Relaxed structures: P63/mmc InSe(0001) on R-3m KErTe2(0001)

8 cells of InSe(0001) on 6 of KErTe2(0001), with [11-20] along [1-100]; the film is strained by −4.7% and −4.7% in the plane and +2.8% along its normal. The learned potential PET-MAD placed the film on the substrate, for up to three pairs of terminations. DFT then relaxed up to 6 Å on each side of the interface, with the rest of the substrate held and the rest of the film rigid, and the same atoms of each slab alone.

The interface (18 Er, 48 In, 18 K, 48 Se and 36 Te atoms), relaxed in r2SCAN+rVV10:
168
Lattice="-6.6427 -3.8352 0 6.6427 -11.5056 0 0 0 64" pbc="T T F"
K 2.202 -11.517 7.225
K -0.013 -7.682 7.225
K -2.227 -3.847 7.225
Te -0.033 -12.805 9.225
Te -2.247 -8.97 9.225
Te 2.25 -8.931 9.226
Te -4.461 -5.135 9.225
Te 0.036 -5.095 9.226
Te -2.178 -1.26 9.226
Er -0.017 -10.239 10.956
Er 4.442 -10.223 10.973
Er -2.231 -6.404 10.956
Er 2.228 -6.388 10.973
Er -4.446 -2.569 10.956
Er 0.013 -2.553 10.973
Te 2.214 -11.506 12.692
Te 0 -7.67 12.692
Te 4.429 -7.67 12.692
Te -2.214 -3.835 12.692
Te 2.214 -3.835 12.692
Te 0 0 12.692
K 0 -12.784 15.046
K -2.214 -8.949 15.046
K 2.214 -8.949 15.046
K -4.429 -5.114 15.046
K 0 -5.114 15.046
K -2.214 -1.278 15.046
Te 0 -10.227 17.4
Te 4.428 -10.227 17.4
Te -2.214 -6.392 17.4
Te 2.214 -6.392 17.4
Te -4.429 -2.557 17.4
Te 0 -2.557 17.4
Er 2.214 -11.506 19.1
Er 0 -7.67 19.1
Er 4.429 -7.67 19.1
Er -2.214 -3.835 19.1
Er 2.214 -3.835 19.1
Er 0 0 19.1
Te 0 -12.784 20.799
Te -2.214 -8.949 20.799
Te 2.214 -8.949 20.799
Te -4.429 -5.114 20.799
Te 0 -5.114 20.799
Te -2.214 -1.278 20.799
K 0 -10.227 23.153
K 4.428 -10.227 23.153
K -2.214 -6.392 23.153
K 2.214 -6.392 23.153
K -4.429 -2.557 23.153
K 0 -2.557 23.153
Te 2.214 -11.506 25.507
Te 0 -7.67 25.507
Te 4.429 -7.67 25.507
Te -2.214 -3.835 25.507
Te 2.214 -3.835 25.507
Te 0 0 25.507
Er -0.023 -12.792 27.215
Er -2.223 -8.944 27.2
Er 2.233 -8.941 27.239
Er -4.438 -5.131 27.201
Er 0.014 -5.103 27.234
Er -2.197 -1.269 27.238
Te -0.041 -10.218 28.895
Te 4.449 -10.217 28.942
Te -2.238 -6.402 28.903
Te 2.264 -6.36 28.903
Te -4.452 -2.601 28.877
Te 0.039 -2.538 28.918
K 2.101 -11.599 30.945
K 0.063 -7.577 30.997
K -2.183 -3.821 31.017
Se -0.534 -12.761 33.825
Se -3.868 -7.002 33.807
Se 2.754 -7.006 33.822
Se -0.553 -1.272 33.816
Se -0.567 -8.953 33.936
Se -0.556 -5.099 33.879
Se -3.889 -3.151 33.896
Se 2.797 -10.806 33.99
In -4.99 -5.125 35.23
In 1.694 -5.075 35.231
In 1.629 -12.743 35.286
In -1.695 -10.908 35.251
In 5.075 -10.856 35.259
In 1.655 -8.857 35.296
In -1.704 -7.003 35.265
In -1.655 -3.149 35.262
In 1.661 -12.763 38.042
In -1.661 -10.845 38.026
In 4.991 -10.843 38.029
In 1.663 -8.92 38.046
In -1.661 -7.005 38.031
In -4.98 -5.092 38.016
In 1.664 -5.088 38.017
In -1.656 -3.172 38.031
Se -0.551 -12.76 39.398
Se 2.77 -10.843 39.398
Se -0.551 -8.925 39.398
Se -3.873 -7.007 39.398
Se 2.77 -7.007 39.398
Se -0.551 -5.09 39.398
Se -3.872 -3.172 39.398
Se -0.551 -1.255 39.398
Se 1.665 -12.758 42.569
Se -1.656 -10.84 42.569
Se 4.987 -10.84 42.569
Se 1.665 -8.923 42.569
Se -1.656 -7.005 42.569
Se -4.977 -5.088 42.569
Se 1.665 -5.088 42.569
Se -1.656 -3.17 42.569
In -0.549 -12.758 43.939
In 2.772 -10.841 43.939
In -0.549 -8.923 43.939
In -3.87 -7.005 43.939
In 2.772 -7.006 43.939
In -0.549 -5.088 43.939
In -3.87 -3.17 43.939
In -0.549 -1.253 43.939
In -0.553 -12.757 46.717
In 2.768 -10.839 46.717
In -0.553 -8.921 46.717
In -3.874 -7.004 46.717
In 2.768 -7.004 46.717
In -0.553 -5.086 46.717
In -3.874 -3.169 46.717
In -0.553 -1.251 46.717
Se 1.662 -12.757 48.087
Se -1.66 -10.839 48.087
Se 4.983 -10.839 48.087
Se 1.662 -8.921 48.087
Se -1.66 -7.004 48.087
Se -4.981 -5.086 48.087
Se 1.662 -5.086 48.087
Se -1.66 -3.169 48.087
Se -0.552 -12.751 51.259
Se 2.77 -10.834 51.259
Se -0.552 -8.916 51.259
Se -3.873 -6.999 51.259
Se 2.77 -6.999 51.259
Se -0.552 -5.081 51.259
Se -3.873 -3.163 51.259
Se -0.552 -1.246 51.259
In 1.663 -12.752 52.627
In -1.659 -10.835 52.627
In 4.984 -10.835 52.627
In 1.663 -8.917 52.627
In -1.659 -6.999 52.627
In -4.98 -5.082 52.627
In 1.663 -5.082 52.627
In -1.659 -3.164 52.627
In 1.673 -12.755 55.399
In -1.649 -10.837 55.399
In 4.994 -10.837 55.399
In 1.673 -8.919 55.399
In -1.649 -7.002 55.399
In -4.97 -5.084 55.399
In 1.673 -5.084 55.399
In -1.649 -3.167 55.399
Se -0.541 -12.756 56.77
Se 2.781 -10.838 56.77
Se -0.541 -8.92 56.77
Se -3.862 -7.003 56.77
Se 2.781 -7.003 56.77
Se -0.541 -5.085 56.77
Se -3.862 -3.168 56.77
Se -0.541 -1.25 56.77

The strained slab of P63/mmc InSe(0001) alone (48 In and 48 Se atoms), relaxed in r2SCAN+rVV10:
96
Lattice="-6.6427 -3.8352 0 6.6427 -11.5056 0 0 0 36" pbc="T T F"
Se -0.545 -12.751 6.559
Se 2.776 -10.833 6.56
Se -0.545 -8.916 6.56
Se -3.868 -6.997 6.56
Se 2.777 -6.998 6.561
Se -0.547 -5.079 6.561
Se -3.866 -3.162 6.561
Se -0.545 -1.244 6.56
In 1.668 -12.751 7.931
In -1.652 -10.834 7.932
In 4.99 -10.833 7.931
In 1.669 -8.916 7.931
In -1.653 -6.998 7.931
In -4.975 -5.079 7.931
In 1.668 -5.08 7.931
In -1.652 -3.162 7.931
In 1.661 -12.747 10.703
In -1.661 -10.83 10.703
In 4.981 -10.829 10.702
In 1.66 -8.912 10.702
In -1.661 -6.995 10.703
In -4.983 -5.077 10.703
In 1.661 -5.077 10.703
In -1.661 -3.159 10.703
Se -0.554 -12.747 12.069
Se 2.767 -10.829 12.069
Se -0.554 -8.912 12.069
Se -3.876 -6.994 12.069
Se 2.767 -6.994 12.069
Se -0.555 -5.076 12.069
Se -3.876 -3.159 12.069
Se -0.554 -1.241 12.069
Se 1.662 -12.745 15.24
Se -1.659 -10.827 15.24
Se 4.984 -10.827 15.24
Se 1.662 -8.909 15.24
Se -1.659 -6.992 15.24
Se -4.981 -5.074 15.24
Se 1.662 -5.074 15.24
Se -1.659 -3.157 15.24
In -0.552 -12.745 16.611
In 2.769 -10.827 16.611
In -0.552 -8.91 16.611
In -3.874 -6.992 16.611
In 2.769 -6.992 16.611
In -0.552 -5.074 16.611
In -3.874 -3.157 16.611
In -0.552 -1.239 16.611
In -0.556 -12.743 19.388
In 2.765 -10.826 19.388
In -0.556 -8.908 19.388
In -3.878 -6.99 19.388
In 2.765 -6.99 19.388
In -0.556 -5.073 19.388
In -3.878 -3.155 19.388
In -0.556 -1.238 19.388
Se 1.658 -12.743 20.758
Se -1.663 -10.826 20.758
Se 4.98 -10.826 20.758
Se 1.658 -8.908 20.758
Se -1.663 -6.99 20.758
Se -4.984 -5.073 20.758
Se 1.658 -5.073 20.758
Se -1.663 -3.155 20.758
Se -0.555 -12.738 23.931
Se 2.766 -10.82 23.931
Se -0.555 -8.903 23.931
Se -3.877 -6.985 23.931
Se 2.766 -6.985 23.931
Se -0.555 -5.068 23.931
Se -3.877 -3.15 23.931
Se -0.555 -1.232 23.931
In 1.659 -12.739 25.299
In -1.662 -10.821 25.299
In 4.981 -10.821 25.299
In 1.659 -8.904 25.299
In -1.662 -6.986 25.299
In -4.983 -5.068 25.299
In 1.659 -5.068 25.299
In -1.662 -3.151 25.299
In 1.669 -12.741 28.071
In -1.652 -10.824 28.071
In 4.991 -10.824 28.071
In 1.669 -8.906 28.071
In -1.652 -6.988 28.071
In -4.973 -5.071 28.071
In 1.669 -5.071 28.071
In -1.652 -3.153 28.071
Se -0.544 -12.742 29.441
Se 2.777 -10.825 29.441
Se -0.544 -8.907 29.441
Se -3.865 -6.989 29.441
Se 2.777 -6.989 29.441
Se -0.544 -5.072 29.441
Se -3.865 -3.154 29.441
Se -0.544 -1.237 29.441
